Relaxed structures from a DFT study of a Si dangling bond (backed by three O) near the interface of SiO2 on Si(001) (model 4)

They can include metastable forms and reference structures, such as a clean host or a free molecule. Learned potentials proposed many of the starting structures, and made any amorphous part.

A reaction's end (H7O109Si165, net moment 1 μB), relaxed in r2SCAN:
281
Lattice="11.5491 0 0 0 11.5491 0 0.6552 -0.0234 34.7783" pbc="T T T"
Si 10.5 0.013 0.222
O 7.767 7.347 0.25
Si 6.174 11.211 0.358
O 9.932 1.503 0.522
Si 6.213 7.724 0.539
Si 1.319 0.004 0.77
Si 1.332 3.955 0.789
O 6.248 1.2 0.89
Si 10.489 4.204 0.924
Si 1.496 7.695 1.047
O 5.554 6.345 1.081
Si 10.651 7.714 1.053
O 9.706 10.756 1.386
O 5.913 3.772 1.663
Si 1.874 1.952 2.014
Si 9.828 2.266 2.006
Si 6.006 9.55 2.019
Si 5.982 2.198 2.164
Si 1.995 5.726 2.224
Si 1.947 9.695 2.153
Si 5.855 5.297 2.291
Si 9.955 5.916 2.349
Si 9.886 9.449 2.361
Si 3.916 1.881 3.328
Si 4.008 9.597 3.348
Si 7.933 1.945 3.441
Si 0.09 1.92 3.528
Si 7.883 5.723 3.479
Si 7.848 9.507 3.513
Si 3.931 5.631 3.575
Si 0.208 9.63 3.73
Si 0.223 5.753 3.759
Si 3.985 7.668 4.79
Si 4.002 11.518 4.751
Si 7.894 11.519 4.785
Si 3.929 3.704 4.88
Si 7.912 3.815 4.877
Si 7.818 7.616 4.891
Si 0.16 0.041 4.963
Si 0.148 3.776 4.981
Si 0.204 7.691 5.044
Si 5.938 11.536 6.139
Si 5.921 3.784 6.176
Si 5.883 7.652 6.21
Si 2.134 11.533 6.239
Si 2.079 3.753 6.312
Si 9.771 3.806 6.305
Si 2.155 7.677 6.305
Si 9.752 7.656 6.267
Si 9.754 11.523 6.255
Si 5.918 9.604 7.54
Si 5.939 1.881 7.567
Si 9.758 1.877 7.64
Si 2.114 5.718 7.622
Si 5.902 5.713 7.556
Si 9.774 5.74 7.63
Si 2.119 9.614 7.633
Si 9.761 9.585 7.606
Si 2.109 1.857 7.668
Si 7.825 5.733 8.938
Si 7.826 9.58 8.939
Si 4.047 1.893 8.988
Si 7.833 1.887 8.978
Si 11.699 1.863 8.984
Si 4.028 5.711 8.982
Si 11.716 5.729 8.961
Si 4.045 9.606 8.987
Si 11.702 9.576 8.959
Si 7.844 3.832 10.322
Si 11.706 3.808 10.33
Si 4.035 7.645 10.328
Si 7.836 7.649 10.307
Si 11.714 7.641 10.325
Si 7.832 11.491 10.305
Si 11.68 11.492 10.334
Si 4.039 3.81 10.368
Si 4.04 11.531 10.353
Si 2.082 3.8 11.693
Si 5.966 3.833 11.734
Si 9.769 3.838 11.687
Si 2.098 7.619 11.68
Si 5.948 7.633 11.713
Si 9.769 7.643 11.667
Si 2.075 11.492 11.658
Si 5.962 11.523 11.717
Si 9.737 11.507 11.677
Si 2.053 1.859 13.018
Si 9.707 1.905 13.022
Si 2.095 9.558 12.999
Si 5.924 9.575 13.034
Si 9.767 9.57 13.013
Si 6.022 1.907 13.076
Si 2.096 5.707 13.088
Si 5.975 5.734 13.139
Si 9.777 5.749 13.089
Si 4.037 1.8 14.284
Si 11.623 1.881 14.335
Si 11.719 9.588 14.332
Si 3.994 9.5 14.38
Si 7.847 9.604 14.368
Si 4.024 5.676 14.471
Si 7.9 5.765 14.545
Si 11.706 5.761 14.454
Si 7.9 1.991 14.56
Si 3.987 3.646 15.694
Si 11.617 3.775 15.729
Si 4.057 11.444 15.663
Si 7.926 11.501 15.741
Si 11.699 11.509 15.68
Si 3.978 7.618 15.811
Si 11.702 7.741 15.779
Si 7.836 7.761 15.812
Si 8.01 3.929 16.077
Si 2.116 0.277 16.898
Si 2.024 3.355 16.868
Si 5.985 0.028 17.018
Si 9.775 8.13 17.09
Si 9.838 11.249 17.087
O 6.799 3.976 17.215
Si 5.907 7.578 17.151
Si 2.045 7.707 17.173
O 2.052 1.82 17.45
Si 5.443 3.098 17.441
Si 9.968 3.956 17.419
O 5.93 1.559 17.556
O 9.832 9.69 17.621
H 5.939 6.236 17.787
O 1.987 4.322 18.167
O 2.184 10.887 18.213
O 6.079 10.609 18.339
O 9.896 0.702 18.383
O 9.752 7.193 18.428
Si 1.867 5.875 18.592
O 4.661 3.32 18.849
Si 2.455 9.407 18.808
Si 5.599 9.139 18.854
Si 9.824 2.216 18.997
Si 10.366 5.783 18.974
O 4.017 9.225 19.198
O 0.401 6.001 19.285
O 3.132 6.11 19.559
O 8.403 2.379 19.773
O 11.001 2.466 20.101
O 6.366 8.732 20.232
O 1.648 9.446 20.217
H 10.168 9.609 20.316
Si 4.574 2.808 20.389
O 9.672 5.524 20.418
O 5.438 6.319 20.735
O 0.917 0.452 20.787
O 3.601 1.577 20.823
O 6.026 2.279 20.817
Si 3.951 5.711 20.878
Si 7.569 2.439 21.153
O 4.076 4.127 21.18
Si 6.339 7.528 21.322
Si 11.703 1.752 21.372
Si 1.386 10.557 21.377
H 6.347 10.775 21.453
O 7.838 7.026 21.561
Si 9.32 6.422 21.728
Si 10.353 9.255 21.726
O 7.749 3.845 21.943
O 10.369 7.636 21.908
H 5.868 11.166 21.872
O 3.101 6.367 22.069
O 8.057 1.295 22.19
O 1.006 2.851 22.223
O 2.736 10.943 22.2
Si 3.62 0.779 22.288
O 11.759 9.885 22.277
O 10.642 1.13 22.409
O 9.09 9.868 22.55
O 5.689 7.971 22.735
O 9.375 5.484 23.059
Si 9.299 1.393 23.237
O 3.012 1.784 23.429
Si 8.467 4.175 23.357
Si 1.896 2.949 23.596
Si 2.84 6.003 23.609
O 2.544 4.423 23.787
O 9.329 2.895 23.853
O 1.552 6.887 24.05
Si 8.744 10.253 24.078
Si 5.394 7.55 24.266
O 7.162 10.153 24.342
O 9.171 0.25 24.363
O 4.198 6.46 24.394
O 7.359 4.46 24.501
O 1.017 2.667 24.938
O 6.75 6.946 24.94
O 9.554 9.219 25.006
O 5.035 8.877 25.126
Si 0.916 7.085 25.512
Si 7.241 5.582 25.647
Si 6.117 10.011 25.562
O 11.167 6.129 25.735
O 11.969 8.603 25.843
O 5.229 2.422 25.901
O 5.31 11.375 25.853
H 5.463 3.301 26.221
Si 10.467 9.054 26.321
O 8.649 5.698 26.41
Si 0.919 2.325 26.513
O 2.106 6.581 26.487
Si 5.505 1.123 26.805
O 11.25 1.304 26.787
O 6.133 5.138 26.762
Si 10.057 6.268 26.919
O 6.99 9.554 26.868
O 2.273 1.595 26.997
O 10.379 10.418 27.139
O 9.896 7.849 27.252
O 7.01 1.058 27.389
O 0.711 3.641 27.429
Si 10.645 0.269 27.866
O 2.696 10.703 27.915
Si 2.596 6.606 28.016
O 4.522 1.043 28.112
Si 5.724 5.933 28.128
O 4.132 6.132 28.137
Si 2.936 0.743 28.187
O 10.578 5.474 28.227
O 6.564 7.314 28.229
O 4.867 9.258 28.225
Si 6.442 8.93 28.256
O 9.337 0.956 28.496
O 2.461 8.13 28.514
Si 11.917 4.651 28.643
Si 7.81 1.355 28.75
Si 3.353 9.453 28.693
O 1.633 5.643 28.878
O 7.623 2.924 29.108
O 11.629 11.459 29.092
O 6.177 5.093 29.416
O 7.225 9.542 29.529
O 2.294 1.112 29.648
O 7.237 0.544 30.021
O 11.655 3.911 30.043
Si 6.731 3.77 30.146
Si 0.944 0.467 30.329
O 3.433 9.768 30.259
O 5.44 2.965 30.716
H 7.078 6.873 30.745
Si 7.3 10.642 30.727
O 11.598 1.548 31.122
O 7.652 4.231 31.397
O 1.321 10.814 31.355
Si 11.652 3.128 31.451
O 6.89 7.475 31.47
Si 2.538 9.775 31.588
O 8.671 10.587 31.602
O 6.03 10.517 31.717
O 2.01 8.292 31.993
Si 5.001 2.607 32.241
O 4.355 7.108 32.218
O 4.517 1.082 32.322
O 1.433 3.306 32.332
O 10.428 3.634 32.367
Si 5.907 7.013 32.661
O 3.584 10.235 32.728
Si 4.933 11.119 32.734
O 3.899 3.648 32.776
O 2.195 5.725 32.786
Si 2.866 7.194 32.841
Si 7.176 4.209 32.96
O 9.538 8.73 33.148
Si 9.213 10.313 33.108
O 6.305 2.859 33.181
Si 2.446 4.174 33.233
O 6.24 5.509 33.163
O 10.053 6.115 33.268
O 10.599 11.077 33.53
Si 10.004 4.518 33.665
O 8.436 4.177 33.949
O 6.145 8.04 33.898
Si 9.779 7.473 34.133
O 8.086 10.797 34.176
O 5.476 11.106 34.247
H 2.74 0.055 34.295
O 2.923 7.672 34.378

A reaction's end (H7O109Si165, net moment 1 μB), relaxed in r2SCAN:
281
Lattice="11.5491 0 0 0 11.5491 0 0.6552 -0.0234 34.7783" pbc="T T T"
Si 10.5 0.012 0.221
O 7.768 7.346 0.25
Si 6.175 11.211 0.356
O 9.931 1.502 0.521
Si 6.213 7.723 0.538
Si 1.319 0.003 0.769
Si 1.332 3.954 0.789
O 6.248 1.2 0.889
Si 10.489 4.203 0.923
Si 1.496 7.694 1.047
O 5.554 6.345 1.08
Si 10.651 7.713 1.053
O 9.707 10.755 1.385
O 5.913 3.772 1.662
Si 1.873 1.951 2.014
Si 9.828 2.266 2.005
Si 6.006 9.55 2.018
Si 5.982 2.198 2.163
Si 1.995 5.725 2.224
Si 1.948 9.695 2.152
Si 5.855 5.297 2.29
Si 9.955 5.915 2.348
Si 9.886 9.448 2.36
Si 3.916 1.881 3.327
Si 4.008 9.597 3.347
Si 7.933 1.946 3.44
Si 0.09 1.92 3.527
Si 7.883 5.723 3.478
Si 7.848 9.507 3.512
Si 3.931 5.631 3.575
Si 0.208 9.63 3.729
Si 0.223 5.753 3.758
Si 3.985 7.668 4.789
Si 4.002 11.518 4.751
Si 7.894 11.519 4.784
Si 3.929 3.704 4.88
Si 7.912 3.815 4.876
Si 7.818 7.616 4.89
Si 0.16 0.041 4.962
Si 0.148 3.776 4.981
Si 0.204 7.691 5.043
Si 5.938 11.537 6.139
Si 5.92 3.784 6.176
Si 5.882 7.653 6.209
Si 2.133 11.533 6.238
Si 2.078 3.753 6.311
Si 9.771 3.807 6.304
Si 2.155 7.678 6.304
Si 9.751 7.656 6.266
Si 9.754 11.523 6.254
Si 5.918 9.605 7.539
Si 5.939 1.881 7.566
Si 9.758 1.878 7.639
Si 2.114 5.718 7.62
Si 5.901 5.714 7.555
Si 9.774 5.741 7.629
Si 2.119 9.615 7.632
Si 9.761 9.586 7.605
Si 2.109 1.858 7.668
Si 7.825 5.734 8.936
Si 7.826 9.581 8.938
Si 4.047 1.894 8.987
Si 7.832 1.889 8.978
Si 11.699 1.864 8.984
Si 4.028 5.712 8.98
Si 11.716 5.73 8.96
Si 4.044 9.607 8.986
Si 11.702 9.577 8.958
Si 7.843 3.834 10.321
Si 11.706 3.81 10.33
Si 4.035 7.646 10.327
Si 7.836 7.65 10.306
Si 11.714 7.642 10.324
Si 7.831 11.492 10.304
Si 11.679 11.492 10.333
Si 4.039 3.811 10.367
Si 4.04 11.532 10.352
Si 2.082 3.803 11.692
Si 5.966 3.834 11.734
Si 9.768 3.841 11.686
Si 2.098 7.62 11.679
Si 5.948 7.635 11.713
Si 9.768 7.644 11.666
Si 2.074 11.493 11.657
Si 5.961 11.524 11.716
Si 9.736 11.509 11.677
Si 2.052 1.861 13.016
Si 9.706 1.908 13.02
Si 2.096 9.559 12.998
Si 5.924 9.576 13.033
Si 9.766 9.571 13.011
Si 6.021 1.909 13.076
Si 2.096 5.709 13.088
Si 5.974 5.736 13.138
Si 9.776 5.751 13.089
Si 4.034 1.801 14.282
Si 11.622 1.884 14.333
Si 11.719 9.589 14.329
Si 3.994 9.502 14.38
Si 7.847 9.606 14.367
Si 4.024 5.68 14.472
Si 7.898 5.768 14.545
Si 11.705 5.763 14.453
Si 7.899 1.994 14.559
Si 3.985 3.648 15.69
Si 11.615 3.778 15.729
Si 4.055 11.446 15.663
Si 7.927 11.504 15.739
Si 11.699 11.511 15.674
Si 3.979 7.62 15.814
Si 11.702 7.743 15.777
Si 7.835 7.764 15.814
Si 8.007 3.932 16.078
Si 2.113 0.28 16.896
Si 2.023 3.358 16.867
Si 5.986 0.03 17.013
Si 9.775 8.133 17.089
Si 9.84 11.252 17.083
O 6.794 3.979 17.217
Si 5.907 7.581 17.157
Si 2.043 7.71 17.172
O 2.05 1.823 17.448
Si 5.439 3.098 17.437
Si 9.965 3.959 17.419
O 5.934 1.561 17.551
O 9.834 9.693 17.618
H 5.94 6.238 17.79
O 1.988 4.326 18.165
O 2.173 10.89 18.211
O 6.081 10.61 18.333
O 9.905 0.705 18.378
O 9.752 7.197 18.427
Si 1.866 5.879 18.591
O 4.648 3.311 18.841
Si 2.449 9.411 18.805
Si 5.596 9.146 18.859
Si 9.833 2.217 18.995
Si 10.364 5.786 18.974
O 4.012 9.236 19.192
O 0.4 6.002 19.285
O 3.131 6.116 19.559
O 8.419 2.367 19.785
O 11.018 2.473 20.089
O 6.35 8.747 20.247
O 1.645 9.447 20.216
H 10.17 9.619 20.318
Si 4.572 2.806 20.384
O 9.67 5.53 20.418
O 5.436 6.323 20.737
O 0.916 0.452 20.785
O 3.623 1.567 20.834
O 6.032 2.299 20.805
Si 3.95 5.712 20.876
Si 7.571 2.442 21.155
O 4.07 4.127 21.171
H 6.354 11.064 21.209
Si 6.335 7.534 21.326
Si 11.703 1.752 21.366
Si 1.387 10.558 21.376
O 7.836 7.034 21.559
Si 9.319 6.429 21.727
Si 10.354 9.262 21.727
O 7.759 3.849 21.94
O 10.368 7.643 21.906
O 3.102 6.363 22.071
O 8.032 1.298 22.209
O 1.007 2.84 22.227
O 2.74 10.942 22.189
Si 3.625 0.769 22.287
O 11.762 9.889 22.28
O 10.621 1.134 22.385
O 9.092 9.872 22.553
H 4.981 0.392 22.682
O 5.686 7.97 22.741
O 9.375 5.492 23.06
Si 9.293 1.395 23.236
O 3.028 1.781 23.42
Si 8.472 4.18 23.356
Si 1.907 2.937 23.593
Si 2.84 5.995 23.609
O 2.55 4.414 23.785
O 9.335 2.898 23.851
O 1.548 6.875 24.048
Si 8.742 10.256 24.079
Si 5.39 7.547 24.272
O 7.156 10.162 24.337
O 9.176 0.252 24.364
O 4.194 6.457 24.398
O 7.362 4.459 24.499
O 1.031 2.653 24.937
O 6.747 6.944 24.945
O 9.543 9.22 25.012
O 5.034 8.877 25.128
Si 0.912 7.08 25.51
Si 7.24 5.579 25.648
Si 6.115 10.012 25.561
O 11.164 6.123 25.735
O 11.963 8.598 25.835
O 5.225 2.422 25.907
O 5.307 11.375 25.856
H 5.461 3.3 26.227
Si 10.464 9.051 26.321
O 8.647 5.694 26.413
Si 0.926 2.319 26.512
O 2.103 6.581 26.487
Si 5.504 1.122 26.809
O 11.258 1.296 26.785
O 6.132 5.131 26.761
Si 10.055 6.264 26.92
O 6.99 9.554 26.865
O 2.28 1.595 27.004
O 10.382 10.414 27.142
O 9.896 7.845 27.252
O 7.012 1.057 27.387
O 0.71 3.639 27.423
Si 10.648 0.266 27.866
O 2.698 10.702 27.918
Si 2.595 6.603 28.014
O 4.526 1.04 28.119
Si 5.724 5.93 28.126
O 4.132 6.13 28.134
Si 2.939 0.74 28.193
O 10.578 5.469 28.228
O 6.564 7.311 28.223
O 4.868 9.254 28.225
Si 6.442 8.928 28.253
O 9.341 0.958 28.491
O 2.461 8.128 28.514
Si 11.918 4.646 28.64
Si 7.812 1.353 28.747
Si 3.354 9.45 28.694
O 1.633 5.639 28.876
O 7.624 2.922 29.107
O 11.63 11.457 29.094
O 6.176 5.092 29.415
O 7.226 9.539 29.526
O 2.296 1.108 29.654
O 7.241 0.54 30.018
O 11.658 3.903 30.039
Si 6.732 3.769 30.145
Si 0.944 0.464 30.332
O 3.434 9.763 30.26
O 5.441 2.964 30.715
H 7.078 6.868 30.744
Si 7.301 10.639 30.724
O 11.598 1.544 31.125
Si 11.654 3.125 31.45
O 7.652 4.23 31.395
O 1.321 10.81 31.356
O 6.89 7.471 31.468
Si 2.54 9.772 31.589
O 8.672 10.584 31.601
O 6.031 10.515 31.714
O 2.011 8.289 31.994
Si 5.003 2.605 32.24
O 4.356 7.105 32.218
O 4.518 1.08 32.321
O 1.435 3.304 32.331
O 10.43 3.635 32.364
Si 5.908 7.011 32.661
O 3.586 10.232 32.728
Si 4.934 11.117 32.732
O 3.9 3.646 32.776
O 2.196 5.723 32.787
Si 2.867 7.191 32.841
Si 7.177 4.207 32.959
O 9.539 8.728 33.148
Si 9.214 10.312 33.107
O 6.307 2.857 33.179
Si 2.447 4.171 33.233
O 6.242 5.507 33.163
O 10.053 6.114 33.267
O 10.6 11.076 33.529
Si 10.006 4.517 33.663
O 8.438 4.175 33.948
O 6.146 8.039 33.897
Si 9.779 7.472 34.133
O 8.086 10.798 34.175
O 5.477 11.105 34.245
H 2.741 0.055 34.295
O 2.925 7.669 34.378

A reaction's end (H7O109Si165, net moment 1 μB), relaxed in r2SCAN:
281
Lattice="11.5491 0 0 0 11.5491 0 0.6552 -0.0234 34.7783" pbc="T T T"
Si 10.499 0.015 0.221
O 7.769 7.35 0.257
Si 6.173 11.216 0.357
O 9.932 1.505 0.523
Si 6.214 7.729 0.541
Si 1.319 0.006 0.771
Si 1.333 3.954 0.787
O 6.25 1.205 0.889
Si 10.492 4.206 0.925
O 5.554 6.351 1.084
Si 1.501 7.695 1.054
Si 10.655 7.716 1.056
O 9.706 10.756 1.384
O 5.915 3.777 1.662
Si 1.875 1.954 2.015
Si 9.83 2.269 2.007
Si 6.008 9.556 2.02
Si 5.984 2.203 2.164
Si 1.997 5.724 2.226
Si 1.95 9.699 2.153
Si 5.858 5.302 2.292
Si 9.959 5.918 2.35
Si 9.889 9.452 2.362
Si 3.919 1.886 3.328
Si 4.011 9.603 3.349
Si 7.936 1.95 3.442
Si 0.093 1.925 3.529
Si 7.886 5.728 3.479
Si 7.851 9.512 3.513
Si 3.934 5.635 3.577
Si 0.211 9.635 3.73
Si 0.227 5.755 3.761
Si 3.989 7.673 4.789
Si 4.007 11.524 4.752
Si 7.899 11.525 4.785
Si 3.933 3.708 4.882
Si 7.917 3.82 4.878
Si 7.822 7.621 4.891
Si 0.165 0.047 4.964
Si 0.152 3.78 4.984
Si 0.208 7.696 5.043
Si 5.943 11.543 6.139
Si 5.925 3.79 6.177
Si 5.887 7.659 6.209
Si 2.139 11.54 6.24
Si 2.083 3.759 6.314
Si 9.775 3.812 6.306
Si 2.159 7.684 6.304
Si 9.756 7.662 6.266
Si 9.758 11.53 6.255
Si 5.924 9.612 7.538
Si 5.945 1.887 7.567
Si 9.764 1.884 7.642
Si 2.12 5.725 7.622
Si 5.907 5.72 7.555
Si 9.779 5.747 7.629
Si 2.125 9.621 7.632
Si 9.766 9.592 7.606
Si 2.115 1.864 7.67
Si 7.83 5.742 8.936
Si 7.831 9.588 8.937
Si 4.054 1.901 8.989
Si 7.838 1.895 8.98
Si 11.706 1.872 8.986
Si 0.173 5.737 8.961
Si 4.035 5.72 8.981
Si 4.052 9.614 8.986
Si 11.708 9.585 8.958
Si 7.849 3.841 10.321
Si 11.713 3.818 10.331
Si 4.044 7.654 10.327
Si 7.842 7.658 10.305
Si 11.721 7.651 10.324
Si 7.838 11.498 10.305
Si 11.687 11.499 10.335
Si 4.047 3.819 10.368
Si 4.048 11.539 10.353
Si 2.091 3.813 11.692
Si 5.974 3.843 11.736
Si 9.774 3.85 11.686
Si 2.107 7.631 11.677
Si 5.957 7.643 11.714
Si 9.776 7.654 11.664
Si 2.083 11.501 11.657
Si 5.969 11.531 11.719
Si 9.743 11.515 11.677
Si 2.061 1.87 13.013
Si 9.711 1.916 13.018
Si 2.106 9.567 13
Si 5.932 9.584 13.037
Si 9.774 9.578 13.013
Si 6.03 1.917 13.078
Si 2.11 5.722 13.086
Si 5.986 5.745 13.14
Si 9.784 5.762 13.086
Si 4.042 1.813 14.283
Si 11.63 1.893 14.325
Si 11.728 9.597 14.329
Si 11.717 5.776 14.444
Si 4.003 9.509 14.385
Si 7.856 9.614 14.371
Si 4.036 5.694 14.473
Si 7.911 5.781 14.547
Si 7.909 2.001 14.562
Si 3.994 3.662 15.689
Si 11.631 3.79 15.713
Si 4.063 11.457 15.661
Si 7.935 11.511 15.745
Si 11.705 11.522 15.668
Si 3.995 7.629 15.825
Si 11.713 7.749 15.777
Si 7.843 7.776 15.821
Si 8.025 3.943 16.075
Si 2.118 0.287 16.889
Si 2.031 3.364 16.861
Si 5.99 0.047 17.014
Si 9.788 8.145 17.089
Si 9.852 11.264 17.086
O 6.808 4.004 17.206
Si 5.921 7.606 17.178
Si 2.053 7.703 17.174
O 2.056 1.829 17.442
Si 5.455 3.12 17.427
Si 9.993 3.973 17.407
O 5.949 1.584 17.532
O 9.85 9.705 17.62
H 5.956 6.264 17.814
O 1.975 4.322 18.166
O 2.168 10.891 18.201
O 6.067 10.646 18.349
O 9.922 0.719 18.381
O 9.766 7.209 18.427
Si 1.869 5.873 18.601
O 4.67 3.331 18.836
Si 2.443 9.413 18.795
Si 5.593 9.18 18.878
Si 9.845 2.237 18.984
Si 10.371 5.795 18.971
O 4.004 9.247 19.193
O 0.405 6.007 19.298
O 3.136 6.086 19.569
O 8.396 2.439 19.695
O 10.974 2.475 20.142
O 1.621 9.441 20.196
O 6.331 8.818 20.284
H 10.133 9.585 20.315
Si 4.599 2.796 20.369
O 9.658 5.532 20.405
O 5.438 6.37 20.719
O 0.896 0.449 20.762
O 3.597 1.585 20.797
O 6.04 2.202 20.758
Si 3.978 5.705 20.879
Si 7.581 2.425 21.087
O 4.159 4.125 21.181
Si 6.33 7.574 21.33
Si 11.721 1.754 21.384
Si 1.36 10.553 21.354
O 7.833 7.066 21.531
Si 9.298 6.427 21.715
Si 10.33 9.243 21.725
O 7.695 3.818 21.912
O 10.361 7.626 21.922
O 8.151 1.263 22.061
O 3.123 6.336 22.079
Si 3.634 0.749 22.241
O 1.066 2.839 22.212
O 2.714 10.936 22.17
O 11.737 9.884 22.261
O 10.71 1.145 22.479
O 9.068 9.855 22.552
O 5.689 7.975 22.759
O 9.316 5.474 23.035
Si 9.307 1.388 23.204
Si 8.406 4.165 23.326
O 3.072 1.757 23.409
H 6.173 1.558 23.494
Si 1.949 2.915 23.592
Si 2.856 5.978 23.618
O 9.268 2.888 23.823
O 2.585 4.393 23.801
H 5.995 2.09 23.983
O 1.555 6.85 24.046
Si 8.712 10.257 24.073
O 9.13 0.258 24.335
Si 5.386 7.559 24.288
O 7.127 10.168 24.339
O 4.199 6.46 24.413
O 7.301 4.467 24.471
O 1.069 2.614 24.931
O 6.742 6.96 24.97
O 9.517 9.232 25.014
O 5.013 8.89 25.137
Si 0.907 7.064 25.501
Si 7.225 5.573 25.639
Si 6.088 10.034 25.567
O 11.167 6.096 25.72
O 11.941 8.579 25.814
O 5.286 11.404 25.863
O 5.122 2.468 26.066
Si 10.445 9.032 26.313
H 5.443 3.326 26.369
O 8.648 5.652 26.379
Si 0.944 2.281 26.506
O 2.096 6.585 26.491
O 11.286 1.24 26.768
O 6.13 5.127 26.768
Si 5.467 1.117 26.867
Si 10.05 6.232 26.897
O 6.959 9.576 26.874
O 2.297 1.573 27.027
O 9.876 7.812 27.226
O 10.373 10.379 27.162
O 6.988 1.068 27.404
O 0.694 3.599 27.41
Si 10.645 0.242 27.863
O 2.646 10.667 27.938
Si 2.585 6.581 28.019
Si 5.72 5.931 28.128
O 4.125 6.118 28.136
Si 2.916 0.701 28.224
O 4.512 0.953 28.185
O 10.572 5.441 28.208
O 6.554 7.316 28.217
O 4.837 9.235 28.228
Si 6.416 8.932 28.255
O 9.339 0.969 28.451
O 2.441 8.094 28.549
Si 11.906 4.61 28.624
Si 7.818 1.361 28.748
Si 3.325 9.424 28.71
O 1.628 5.595 28.862
O 7.635 2.93 29.112
O 11.596 11.444 29.118
O 6.181 5.097 29.418
O 7.199 9.545 29.527
O 2.266 1.087 29.674
O 7.265 0.547 30.025
O 11.64 3.872 30.026
Si 6.738 3.774 30.148
O 3.419 9.754 30.273
Si 0.914 0.447 30.354
O 5.447 2.965 30.714
H 7.076 6.871 30.747
Si 7.297 10.642 30.727
O 11.579 1.532 31.152
O 7.654 4.237 31.401
O 1.299 10.794 31.375
Si 11.646 3.118 31.45
O 6.887 7.475 31.47
Si 2.529 9.768 31.604
O 8.667 10.572 31.602
O 6.025 10.529 31.714
O 2.005 8.286 32.014
Si 5.002 2.61 32.238
O 4.355 7.105 32.224
O 4.511 1.088 32.323
O 1.434 3.307 32.318
O 10.429 3.642 32.366
Si 5.908 7.014 32.665
O 3.58 10.239 32.734
Si 4.928 11.125 32.735
O 3.899 3.654 32.768
O 2.192 5.723 32.793
Si 2.868 7.188 32.852
Si 7.177 4.21 32.964
Si 9.211 10.312 33.109
O 6.304 2.861 33.181
Si 2.443 4.169 33.228
O 6.243 5.511 33.169
O 9.54 8.73 33.155
O 10.051 6.117 33.273
O 10.595 11.08 33.529
Si 10.005 4.52 33.668
O 6.148 8.044 33.899
O 8.438 4.175 33.953
Si 9.781 7.474 34.139
O 8.083 10.8 34.175
O 5.474 11.112 34.247
H 2.74 0.063 34.296
O 2.936 7.664 34.389
